Relaxed surfaces of Ni3As2O8 (Cmce)

Miller indices refer to the conventional cell with roughly a = 5.9 Å, b = 11.3 Å, c = 8.2 Å. A slab's termination, or an adsorbate's site, needn't be the most stable one. Unless it was free, the lattice is the bulk crystal's, which may come from another functional.

A (130) slab with NH3 added as an adsorbate (12 As, 3 H, 1 N, 18 Ni and 48 O atoms, net moment 12 μB), relaxed in r2SCAN with the first 21 atoms held:
82
Lattice="8.1575 0 0 0 10.4922 0 0 0 25.0256" pbc="T T F"
O 6.067 2.55 5.784
O 0.126 0.855 5.91
Ni 1.651 0.069 6.406
O 2.107 8.782 6.585
As 7.176 1.868 6.73
O 0.375 6.715 6.882
O 0.089 3.092 7.446
Ni 7.768 5.038 7.44
O 5.884 5.098 7.36
O 3.779 3.27 7.574
As 1.095 7.998 7.669
Ni 1.978 2.822 7.86
O 6.461 0.916 8.027
O 2.256 0.883 8.061
As 4.854 4.268 8.37
O 0.089 9.192 8.391
O 4.203 9.478 8.549
Ni 6.27 9.491 8.478
O 2.129 7.403 8.962
Ni 4.159 7.471 9.025
O 6.132 7.554 8.97
O 3.904 5.512 9.107
As 3.199 0.154 9.277
O 8.131 5.595 9.321
Ni 1.973 5.435 9.461
O 5.836 3.487 9.567
O 1.897 3.462 9.708
Ni 6.138 1.552 9.878
O 4.111 1.348 10.051
O 0.037 1.481 10.109
As 7.185 6.784 10.079
O 2.088 9.951 10.441
Ni 0.053 9.949 10.46
O 6.155 9.972 10.502
O 0.004 7.938 10.849
As 0.963 2.669 10.871
O 4.057 8.084 10.922
Ni 2.021 7.912 11.046
O 6.201 5.981 11.198
O 2.107 5.943 11.349
Ni 6.101 4.011 11.495
O 8.141 3.83 11.616
O 4.081 3.991 11.688
As 5.042 9.25 11.655
O 2.079 1.951 12.023
Ni 4.136 1.973 12.069
O 6.172 1.973 12.07
O 4.11 10.438 12.412
O 0.038 0.082 12.459
As 3.106 5.143 12.458
Ni 2.057 10.373 12.635
O 5.963 8.456 12.83
O 1.748 8.436 12.974
Ni 6.043 6.48 13.086
As 7.271 1.267 13.238
O 4.048 6.339 13.216
Ni 0.074 4.439 13.518
O 7.973 6.411 13.482
O 2.049 4.385 13.574
O 6.205 4.509 13.582
O 0.123 2.427 13.99
Ni 2.199 2.445 14.025
O 4.169 2.716 14.117
As 0.767 7.673 14.182
O 6.304 0.539 14.422
O 2.357 0.531 14.486
Ni 6.024 9.11 14.674
As 5.18 3.877 14.884
O 7.849 8.69 14.968
Ni 3.688 6.874 15.091
O 4.134 8.836 15.12
O 1.806 6.899 15.234
O 4.424 5.17 15.636
As 3.13 10.139 15.795
O 6.203 3.124 15.961
Ni 6.005 1.226 16.264
O 4.263 0.665 16.529
H 0.215 1.831 16.516
H 0.277 0.203 16.684
O 1.967 9.591 16.787
N 7.888 1.042 16.932
H 7.996 1.142 17.937

A (130) slab with NH3 added as an adsorbate (12 As, 3 H, 1 N, 18 Ni and 48 O atoms, net moment 12 μB), relaxed in r2SCAN with the first 21 atoms held:
82
Lattice="8.1575 0 0 0 10.4922 0 0 0 25.0256" pbc="T T F"
O 6.067 2.55 5.784
O 0.126 0.855 5.91
Ni 1.651 0.069 6.406
O 2.107 8.782 6.585
As 7.176 1.868 6.73
O 0.375 6.715 6.882
O 0.089 3.092 7.446
Ni 7.768 5.038 7.44
O 5.884 5.098 7.36
O 3.779 3.27 7.574
As 1.095 7.998 7.669
Ni 1.978 2.822 7.86
O 6.461 0.916 8.027
O 2.256 0.883 8.061
As 4.854 4.268 8.37
O 0.089 9.192 8.391
O 4.203 9.478 8.549
Ni 6.27 9.491 8.478
O 2.129 7.403 8.962
Ni 4.159 7.471 9.025
O 6.132 7.554 8.97
O 3.905 5.511 9.108
As 3.197 0.154 9.278
O 8.135 5.594 9.319
Ni 1.973 5.428 9.46
O 5.839 3.483 9.561
O 1.901 3.452 9.715
Ni 6.133 1.549 9.881
O 4.107 1.345 10.058
O 0.032 1.472 10.122
As 7.191 6.786 10.073
O 2.088 9.951 10.443
Ni 0.054 9.95 10.466
O 6.155 9.977 10.501
O 0.008 7.939 10.847
As 0.978 2.65 10.886
O 4.064 8.09 10.924
Ni 2.028 7.921 11.04
O 6.204 5.978 11.187
O 2.124 5.954 11.339
Ni 6.108 4.007 11.479
O 8.138 3.82 11.603
O 4.096 3.991 11.688
As 5.04 9.263 11.655
O 2.065 1.943 12.051
Ni 4.104 1.983 12.086
O 6.148 1.965 12.08
As 3.113 5.144 12.449
O 4.111 10.442 12.426
O 0.019 0.071 12.484
Ni 2.05 10.392 12.656
O 5.977 8.469 12.821
O 1.768 8.439 12.976
Ni 6.062 6.499 13.061
As 7.261 1.275 13.239
O 4.072 6.331 13.212
O 7.998 6.4 13.43
Ni 0.098 4.434 13.486
O 2.063 4.388 13.552
O 6.215 4.537 13.589
O 0.075 2.445 13.989
O 4.193 2.709 14.121
As 0.794 7.64 14.161
Ni 2.174 2.464 14.259
O 2.376 0.474 14.522
O 6.342 0.527 14.472
Ni 6.076 9.087 14.675
As 5.171 3.913 14.848
O 7.87 8.623 14.976
Ni 3.717 6.892 15.073
O 4.189 8.825 15.115
O 1.832 6.825 15.187
O 4.364 5.144 15.648
As 3.091 10.038 15.81
O 6.164 3.143 15.971
Ni 5.707 1.355 16.092
N 2.014 3.025 16.201
H 2.35 3.979 16.315
H 1.057 2.99 16.537
O 4.163 0.619 16.625
H 2.576 2.415 16.791
O 2.02 9.37 16.812

A (130) slab with NH3 added as an adsorbate (12 As, 3 H, 1 N, 18 Ni and 48 O atoms, net moment 12 μB), relaxed in r2SCAN with the first 21 atoms held:
82
Lattice="8.1575 0 0 0 10.4922 0 0 0 25.0256" pbc="T T F"
O 6.067 2.55 5.784
O 0.126 0.855 5.91
Ni 1.651 0.069 6.406
O 2.107 8.782 6.585
As 7.176 1.868 6.73
O 0.375 6.715 6.882
O 0.089 3.092 7.446
Ni 7.768 5.038 7.44
O 5.884 5.098 7.36
O 3.779 3.27 7.574
As 1.095 7.998 7.669
Ni 1.978 2.822 7.86
O 6.461 0.916 8.027
O 2.256 0.883 8.061
As 4.854 4.268 8.37
O 0.089 9.192 8.391
O 4.203 9.478 8.549
Ni 6.27 9.491 8.478
O 2.129 7.403 8.962
Ni 4.159 7.471 9.025
O 6.132 7.554 8.97
O 3.901 5.513 9.102
As 3.204 0.156 9.274
O 8.125 5.599 9.321
Ni 1.967 5.434 9.45
O 5.835 3.489 9.566
O 1.888 3.466 9.702
Ni 6.132 1.548 9.883
O 4.107 1.355 10.045
O 0.027 1.483 10.095
As 7.181 6.787 10.084
O 2.082 9.947 10.426
Ni 0.037 9.946 10.455
O 6.148 9.956 10.536
As 0.944 2.676 10.857
O 0.006 7.938 10.851
O 4.084 8.088 10.94
Ni 2.041 7.91 11.006
O 6.201 5.991 11.213
O 2.099 5.945 11.336
Ni 6.089 4.019 11.494
O 8.126 3.844 11.599
O 4.069 3.995 11.669
As 5.056 9.239 11.724
O 2.059 1.956 12.008
O 6.153 1.988 12.036
Ni 4.12 1.977 12.057
O 0.015 0.087 12.442
As 3.094 5.139 12.443
O 4.084 10.446 12.408
Ni 2.036 10.379 12.549
O 1.799 8.42 12.912
O 5.934 8.48 12.958
Ni 6.025 6.499 13.099
As 7.24 1.272 13.217
O 4.038 6.334 13.202
Ni 0.046 4.436 13.505
O 7.962 6.418 13.48
O 2.023 4.396 13.556
O 6.181 4.501 13.607
O 0.088 2.443 13.961
Ni 2.134 2.454 14.006
O 4.106 2.72 14.078
As 0.825 7.648 14.105
O 2.229 0.502 14.419
O 6.253 0.576 14.384
As 5.128 3.851 14.883
Ni 6.13 9.157 14.949
O 8.06 8.753 14.96
Ni 3.718 6.87 15.068
O 1.843 6.89 15.195
O 4.065 8.88 15.153
O 4.405 5.17 15.631
As 3.099 10.211 15.678
O 6.056 3.043 16.001
H 1.117 9.274 16.161
Ni 5.885 1.166 16.28
O 3.97 0.84 16.526
O 1.865 9.607 16.718
N 6.323 9.843 16.807
H 7.257 9.675 17.165
H 5.677 9.486 17.503

A (130) slab (12 As, 18 Ni and 48 O atoms, net moment 12 μB), relaxed in r2SCAN with the first 21 atoms held:
78
Lattice="8.1575 0 0 0 10.4922 0 0 0 25.0256" pbc="T T F"
O 6.067 2.55 5.784
O 0.126 0.855 5.91
Ni 1.651 0.069 6.406
O 2.107 8.782 6.585
As 7.176 1.868 6.73
O 0.375 6.715 6.882
O 0.089 3.092 7.446
Ni 7.768 5.038 7.44
O 5.884 5.098 7.36
O 3.779 3.27 7.574
As 1.095 7.998 7.669
Ni 1.978 2.822 7.86
O 6.461 0.916 8.027
O 2.256 0.883 8.061
As 4.854 4.268 8.37
O 0.089 9.192 8.391
O 4.203 9.478 8.549
Ni 6.27 9.491 8.478
O 2.129 7.403 8.962
Ni 4.159 7.471 9.025
O 6.132 7.554 8.97
O 3.904 5.511 9.108
As 3.197 0.153 9.278
O 8.133 5.593 9.32
Ni 1.973 5.432 9.46
O 5.837 3.484 9.565
O 1.897 3.456 9.712
Ni 6.134 1.55 9.878
O 4.109 1.347 10.052
O 0.032 1.476 10.12
As 7.187 6.783 10.076
O 2.087 9.951 10.443
Ni 0.053 9.948 10.466
O 6.156 9.978 10.499
O 0.006 7.937 10.845
As 0.963 2.665 10.878
O 4.06 8.089 10.922
Ni 2.024 7.912 11.044
O 6.195 5.977 11.186
O 2.111 5.942 11.345
Ni 6.101 4.008 11.49
O 8.137 3.828 11.614
O 4.085 3.984 11.69
As 5.043 9.256 11.653
O 2.075 1.944 12.034
Ni 4.126 1.97 12.068
O 6.165 1.967 12.094
O 4.112 10.442 12.415
O 0.029 0.076 12.48
As 3.106 5.139 12.455
Ni 2.055 10.368 12.652
O 5.978 8.466 12.818
O 1.756 8.433 12.97
Ni 6.048 6.491 13.068
O 4.056 6.331 13.21
As 7.275 1.271 13.255
O 7.98 6.402 13.427
Ni 0.082 4.441 13.514
O 2.053 4.367 13.561
O 6.203 4.522 13.575
O 0.12 2.439 13.989
Ni 2.185 2.431 14.051
O 4.165 2.716 14.135
As 0.777 7.642 14.165
O 2.374 0.512 14.505
O 6.348 0.534 14.48
Ni 6.057 9.09 14.675
As 5.159 3.922 14.86
O 7.857 8.636 14.966
Ni 3.696 6.896 15.082
O 4.166 8.83 15.055
O 1.814 6.808 15.167
O 4.415 5.19 15.643
As 3.096 10.049 15.791
O 6.171 3.139 15.946
Ni 5.728 1.358 16.122
O 4.207 0.562 16.615
O 1.998 9.35 16.737
